Relaxed surfaces of AgMn3AsTe2 (P4/nmm)

Miller indices refer to the conventional cell with roughly a = 4.3 Å, c = 18.6 Å. A slab's termination, or an adsorbate's site, needn't be the most stable one. Unless it was free, the lattice is the bulk crystal's, which may come from another functional.

A (001) slab (4 Ag, 4 As, 12 Mn and 8 Te atoms), relaxed in r2SCAN+rVV10 with the first 20 atoms held:
28
Lattice="4.3088 0 0 0 4.3088 0 0 0 48.398" pbc="T T F"
Te 0 2.154 13.328
Mn 0 0 14.97
Mn 2.154 2.154 14.97
As 2.154 0 16.338
Ag 0 0 18.057
Ag 2.154 2.154 18.057
As 0 2.154 19.776
Mn 0 0 21.144
Mn 2.154 2.154 21.144
Te 2.154 0 22.787
Te 0 2.154 25.611
Mn 0 0 27.263
Mn 2.154 2.154 27.263
Te 2.154 0 28.915
Te 0 2.154 31.739
Mn 0 0 33.382
Mn 2.154 2.154 33.382
As 2.154 0 34.749
Ag 0 0 36.468
Ag 2.154 2.154 36.468
Te 0 2.154 7.184
Mn 0 0 8.838
Mn 2.154 2.154 8.838
Te 2.154 0 10.491
As 0 2.154 38.189
Mn 0 0 39.559
Mn 2.154 2.154 39.559
Te 2.154 0 41.204

A (103) slab (12 Ag, 12 As, 36 Mn and 24 Te atoms), relaxed in r2SCAN+rVV10 with the first 28 atoms held:
84
Lattice="4.3088 0 0 0 44.9918 0 0 0 23.2371" pbc="T T F"
Ag 0 2.476 10.737
Mn 2.154 6.24 10.747
Mn 2.154 13.724 10.737
Mn 2.154 21.208 10.726
Ag 0 24.972 10.737
Mn 2.154 28.736 10.747
Mn 2.154 36.22 10.737
Mn 2.154 43.703 10.726
Te 2.154 18.625 11.546
As 0 22.327 11.512
Te 2.154 41.121 11.546
As 0 44.823 11.512
Te 2.154 11.134 11.551
Te 2.154 33.63 11.551
As 2.154 3.883 11.725
Te 0 7.585 11.691
Te 0 15.076 11.686
As 2.154 26.379 11.725
Te 0 30.081 11.691
Te 0 37.572 11.686
Ag 2.154 1.238 12.5
Mn 0 5.002 12.511
Mn 0 12.486 12.5
Mn 0 19.97 12.49
Ag 2.154 23.734 12.5
Mn 0 27.498 12.511
Mn 0 34.982 12.5
Mn 0 42.465 12.49
Mn 2.154 8.694 7.434
Mn 2.154 31.19 7.434
Mn 2.154 1.155 7.463
Mn 2.154 16.218 7.453
Mn 2.154 23.651 7.463
Mn 2.154 38.714 7.453
As 0 2.272 7.821
As 0 24.768 7.821
Ag 0 4.881 7.93
Ag 0 27.377 7.93
Te 0 10.063 7.966
Te 2.154 13.607 8.015
Te 0 17.567 8.029
Te 2.154 21.054 8.017
Te 0 32.559 7.966
Te 2.154 36.103 8.015
Te 0 40.063 8.029
Te 2.154 43.55 8.017
As 2.154 6.337 8.184
As 2.154 28.833 8.184
Mn 0 7.55 8.978
Mn 0 15.01 8.96
Mn 0 22.458 8.953
Mn 0 30.046 8.978
Mn 0 37.506 8.96
Mn 0 44.954 8.953
Ag 2.154 3.526 9.106
Ag 2.154 26.022 9.106
Ag 0 0.188 14.131
Ag 0 22.684 14.131
Mn 2.154 3.752 14.284
Mn 2.154 11.199 14.277
Mn 2.154 18.66 14.259
Mn 2.154 26.248 14.284
Mn 2.154 33.695 14.277
Mn 2.154 41.155 14.259
As 0 19.873 15.053
As 0 42.369 15.053
Te 0 5.156 15.22
Te 2.154 8.643 15.208
Te 0 12.602 15.222
Te 0 27.652 15.22
Te 2.154 31.139 15.208
Te 0 35.098 15.222
Te 2.154 16.146 15.271
Ag 2.154 21.328 15.307
Te 2.154 38.642 15.271
Ag 2.154 43.824 15.307
As 2.154 1.442 15.416
As 2.154 23.938 15.416
Mn 0 2.559 15.774
Mn 0 9.992 15.784
Mn 0 17.516 15.803
Mn 0 25.054 15.774
Mn 0 32.488 15.784
Mn 0 40.011 15.803

A (102) slab (12 Ag, 12 As, 36 Mn and 24 Te atoms), relaxed in r2SCAN+rVV10 with the first 28 atoms held:
84
Lattice="4.3088 0 0 0 40.6564 0 0 0 25.5185" pbc="T T F"
Mn 2.154 14.793 11.102
Mn 2.154 35.121 11.102
As 2.154 20.059 11.189
As 2.154 40.387 11.189
As 0 16.031 11.682
As 0 36.359 11.682
Mn 0 0.969 11.768
Mn 0 21.297 11.768
Mn 2.154 7.424 12.411
Te 2.154 12.391 12.357
Ag 2.154 17.588 12.411
Mn 2.154 27.752 12.411
Te 2.154 32.72 12.357
Ag 2.154 37.916 12.411
Te 0 8.92 13.111
Mn 0 13.879 13.054
Te 0 29.248 13.111
Mn 0 34.207 13.054
Mn 2.154 0.056 13.72
Te 2.154 5.015 13.662
Mn 2.154 20.384 13.72
Te 2.154 25.343 13.662
Te 0 1.544 14.416
Mn 0 6.511 14.362
Ag 0 16.675 14.362
Te 0 21.872 14.416
Mn 0 26.839 14.362
Ag 0 37.003 14.362
As 2.154 1.691 7.293
As 2.154 22.019 7.293
Mn 2.154 16.791 7.534
Mn 2.154 37.12 7.534
As 0 17.97 7.742
As 0 38.298 7.742
Mn 0 0.976 8.183
Mn 0 21.304 8.183
Ag 2.154 19.542 8.274
Ag 2.154 39.871 8.274
Te 2.154 14.272 8.438
Te 2.154 34.6 8.438
Mn 2.154 9.305 8.751
Mn 2.154 29.633 8.751
Te 0 10.738 9.098
Mn 0 15.797 9.132
Te 0 31.066 9.098
Mn 0 36.125 9.132
Mn 2.154 1.86 9.748
Mn 2.154 22.188 9.748
Te 2.154 6.824 9.756
Te 2.154 27.152 9.756
Te 0 3.244 10.369
Mn 0 8.371 10.436
Ag 0 18.56 10.355
Te 0 23.572 10.369
Mn 0 28.699 10.436
Ag 0 38.888 10.355
Mn 2.154 12.818 15.039
As 2.154 18.26 14.99
Mn 2.154 33.146 15.039
As 2.154 38.588 14.99
As 0 14.134 15.662
As 0 34.462 15.662
Mn 0 19.472 15.799
Mn 0 39.8 15.799
Ag 2.154 15.623 16.009
Ag 2.154 35.951 16.009
Mn 2.154 5.403 16.352
Te 2.154 10.498 16.438
Mn 2.154 25.731 16.352
Te 2.154 30.827 16.438
Mn 0 11.922 16.781
Mn 0 32.25 16.781
Te 0 6.94 17.065
Te 0 27.268 17.065
Mn 2.154 18.2 17.413
Mn 2.154 38.528 17.413
Ag 0 16.426 17.505
Ag 0 36.755 17.505
Te 2.154 3.008 17.675
Te 2.154 23.336 17.675
Mn 0 4.438 18.02
Mn 0 24.766 18.02
Te 0 19.098 18.613
Te 0 39.426 18.613

A (102) slab (12 Ag, 12 As, 36 Mn and 24 Te atoms), relaxed in r2SCAN+rVV10 with the first 28 atoms held:
84
Lattice="4.3088 0 0 0 40.6564 0 0 0 25.5185" pbc="T T F"
Mn 2.154 14.793 11.102
Mn 2.154 35.121 11.102
As 2.154 20.059 11.189
As 2.154 40.387 11.189
As 0 16.031 11.682
As 0 36.359 11.682
Mn 0 0.969 11.768
Mn 0 21.297 11.768
Mn 2.154 7.424 12.411
Te 2.154 12.391 12.357
Ag 2.154 17.588 12.411
Mn 2.154 27.752 12.411
Te 2.154 32.72 12.357
Ag 2.154 37.916 12.411
Te 0 8.92 13.111
Mn 0 13.879 13.054
Te 0 29.248 13.111
Mn 0 34.207 13.054
Mn 2.154 0.056 13.72
Te 2.154 5.015 13.662
Mn 2.154 20.384 13.72
Te 2.154 25.343 13.662
Te 0 1.544 14.416
Mn 0 6.511 14.362
Ag 0 16.675 14.362
Te 0 21.872 14.416
Mn 0 26.839 14.362
Ag 0 37.003 14.362
As 2.154 1.667 7.276
As 2.154 21.996 7.276
Mn 2.154 16.799 7.555
Mn 2.154 37.127 7.555
As 0 17.971 7.74
As 0 38.299 7.74
Mn 0 0.966 8.17
Mn 0 21.294 8.17
Ag 2.154 19.533 8.314
Ag 2.154 39.861 8.314
Te 2.154 14.276 8.433
Te 2.154 34.604 8.433
Mn 2.154 9.304 8.748
Mn 2.154 29.633 8.748
Te 0 10.737 9.095
Mn 0 15.797 9.135
Te 0 31.065 9.095
Mn 0 36.125 9.135
Mn 2.154 1.831 9.726
Mn 2.154 22.159 9.726
Te 2.154 6.824 9.755
Te 2.154 27.152 9.755
Te 0 3.222 10.322
Te 0 23.55 10.322
Mn 0 8.372 10.437
Ag 0 18.544 10.366
Mn 0 28.7 10.437
Ag 0 38.873 10.366
Mn 2.154 12.841 15.04
As 2.154 18.259 14.987
Mn 2.154 33.169 15.04
As 2.154 38.587 14.987
As 0 14.158 15.637
As 0 34.486 15.637
Mn 0 19.469 15.785
Mn 0 39.797 15.785
Ag 2.154 15.637 16.082
Ag 2.154 35.965 16.082
Mn 2.154 5.412 16.352
Te 2.154 10.525 16.448
Mn 2.154 25.74 16.352
Te 2.154 30.853 16.448
Mn 0 11.955 16.773
Mn 0 32.283 16.773
Te 0 6.951 17.062
Te 0 27.279 17.062
Mn 2.154 18.251 17.419
Mn 2.154 38.579 17.419
Ag 0 16.485 17.548
Ag 0 36.813 17.548
Te 2.154 3.018 17.673
Te 2.154 23.347 17.673
Mn 0 4.448 18.02
Mn 0 24.777 18.02
Te 0 19.193 18.59
Te 0 39.521 18.59

A (203) slab (12 Ag, 12 As, 36 Mn and 24 Te atoms), relaxed in r2SCAN+rVV10 with the first 30 atoms held:
84
Lattice="4.3088 0 0 0 39.0253 0 0 0 26.5968" pbc="T T F"
Ag 0 17.372 11.266
Ag 2.154 36.884 11.266
Te 2.154 5.7 11.735
Te 2.154 31.708 11.732
As 2.154 18.994 11.835
Mn 2.154 0.772 12.288
Mn 0 7.259 12.282
Mn 2.154 13.746 12.276
Mn 0 20.284 12.288
Mn 2.154 26.771 12.282
Mn 0 33.258 12.276
As 0 15.036 12.729
Te 0 2.322 12.832
Te 0 28.33 12.829
Ag 2.154 16.658 13.298
Ag 0 36.171 13.298
Te 2.154 11.482 13.765
Te 2.154 24.499 13.768
As 2.154 37.793 13.868
Mn 0 0.058 14.321
Mn 2.154 6.545 14.315
Mn 0 13.032 14.309
Mn 2.154 19.571 14.321
Mn 0 26.058 14.315
Mn 2.154 32.545 14.309
As 0 33.835 14.762
Te 0 8.104 14.862
Te 0 21.121 14.865
Ag 0 15.945 15.331
Ag 2.154 35.457 15.331
Te 2.154 34.074 7.276
Te 2.154 7.343 7.563
As 2.154 20.564 7.758
Ag 2.154 36.836 8.124
Mn 0 8.6 8.336
Mn 2.154 2.364 8.383
Mn 2.154 28.39 8.44
Mn 0 35.08 8.385
Mn 2.154 15.399 8.529
Te 0 3.812 8.595
Te 0 29.853 8.64
As 0 16.588 8.672
Mn 0 19.95 8.717
Ag 2.154 18.206 8.999
Ag 0 37.776 9.541
As 2.154 0.268 9.714
Te 2.154 12.963 9.664
Te 2.154 26.004 9.663
Mn 2.154 33.956 10.115
Mn 0 1.639 10.199
Mn 2.154 7.971 10.203
Mn 0 14.542 10.216
Mn 2.154 20.971 10.187
Mn 0 27.61 10.202
Te 0 22.411 10.671
Te 0 9.552 10.833
As 0 35.246 10.802
Te 2.154 4.252 15.764
As 2.154 17.583 15.795
Te 2.154 30.417 15.924
Mn 0 5.832 16.394
Mn 2.154 12.165 16.397
Mn 2.154 25.219 16.395
Mn 0 31.857 16.409
Mn 2.154 38.286 16.381
Mn 0 18.873 16.482
Te 0 0.84 16.933
As 0 13.536 16.882
Te 0 26.825 16.934
Ag 2.154 15.053 17.057
Ag 0 34.621 17.6
Mn 2.154 32.877 17.879
As 2.154 36.239 17.924
Te 2.154 9.992 18.001
Te 2.154 22.976 17.956
Mn 0 37.429 18.068
Mn 0 11.44 18.214
Mn 2.154 17.75 18.212
Mn 0 24.439 18.157
Mn 2.154 5.204 18.261
Ag 0 15.994 18.473
As 0 32.262 18.838
Te 0 6.462 19.034
Te 0 18.756 19.32

A (203) slab (12 Ag, 12 As, 36 Mn and 24 Te atoms), relaxed in r2SCAN+rVV10 with the first 30 atoms held:
84
Lattice="4.3088 0 0 0 39.0253 0 0 0 26.5968" pbc="T T F"
Ag 0 17.372 11.266
Ag 2.154 36.884 11.266
Te 2.154 5.7 11.735
Te 2.154 31.708 11.732
As 2.154 18.994 11.835
Mn 2.154 0.772 12.288
Mn 0 7.259 12.282
Mn 2.154 13.746 12.276
Mn 0 20.284 12.288
Mn 2.154 26.771 12.282
Mn 0 33.258 12.276
As 0 15.036 12.729
Te 0 2.322 12.832
Te 0 28.33 12.829
Ag 2.154 16.658 13.298
Ag 0 36.171 13.298
Te 2.154 11.482 13.765
Te 2.154 24.499 13.768
As 2.154 37.793 13.868
Mn 0 0.058 14.321
Mn 2.154 6.545 14.315
Mn 0 13.032 14.309
Mn 2.154 19.571 14.321
Mn 0 26.058 14.315
Mn 2.154 32.545 14.309
As 0 33.835 14.762
Te 0 8.104 14.862
Te 0 21.121 14.865
Ag 0 15.945 15.331
Ag 2.154 35.457 15.331
Te 2.154 33.976 7.309
Te 2.154 7.326 7.565
As 2.154 20.533 7.751
Ag 2.154 36.77 8.081
Mn 0 8.585 8.333
Mn 2.154 2.331 8.396
Mn 2.154 28.385 8.438
Mn 0 35.023 8.385
Mn 2.154 15.403 8.549
Te 0 3.783 8.589
Te 0 29.848 8.64
As 0 16.585 8.664
Mn 0 19.932 8.712
Ag 2.154 18.196 9.055
Ag 0 37.752 9.463
As 2.154 0.243 9.742
Te 2.154 12.964 9.662
Te 2.154 26 9.664
Mn 2.154 33.962 10.129
Mn 0 1.614 10.202
Mn 2.154 7.968 10.201
Mn 0 14.543 10.219
Mn 2.154 20.944 10.173
Mn 0 27.607 10.202
Te 0 22.387 10.629
Te 0 9.55 10.827
As 0 35.247 10.805
Te 2.154 4.254 15.77
As 2.154 17.582 15.792
Te 2.154 30.441 15.967
Mn 0 5.836 16.396
Mn 2.154 12.19 16.395
Mn 2.154 25.222 16.395
Mn 0 31.885 16.423
Mn 2.154 38.286 16.377
Mn 0 18.867 16.467
Te 0 0.839 16.935
As 0 13.561 16.855
Te 0 26.829 16.932
Ag 2.154 15.077 17.135
Ag 0 34.632 17.545
Mn 2.154 32.895 17.884
As 2.154 36.243 17.933
Te 2.154 10.021 18.008
Te 2.154 22.981 17.956
Mn 0 37.425 18.048
Mn 0 11.473 18.201
Mn 2.154 17.806 18.212
Mn 0 24.444 18.158
Mn 2.154 5.219 18.263
Ag 0 16.06 18.516
As 0 32.293 18.845
Te 0 6.479 19.032
Te 0 18.854 19.287
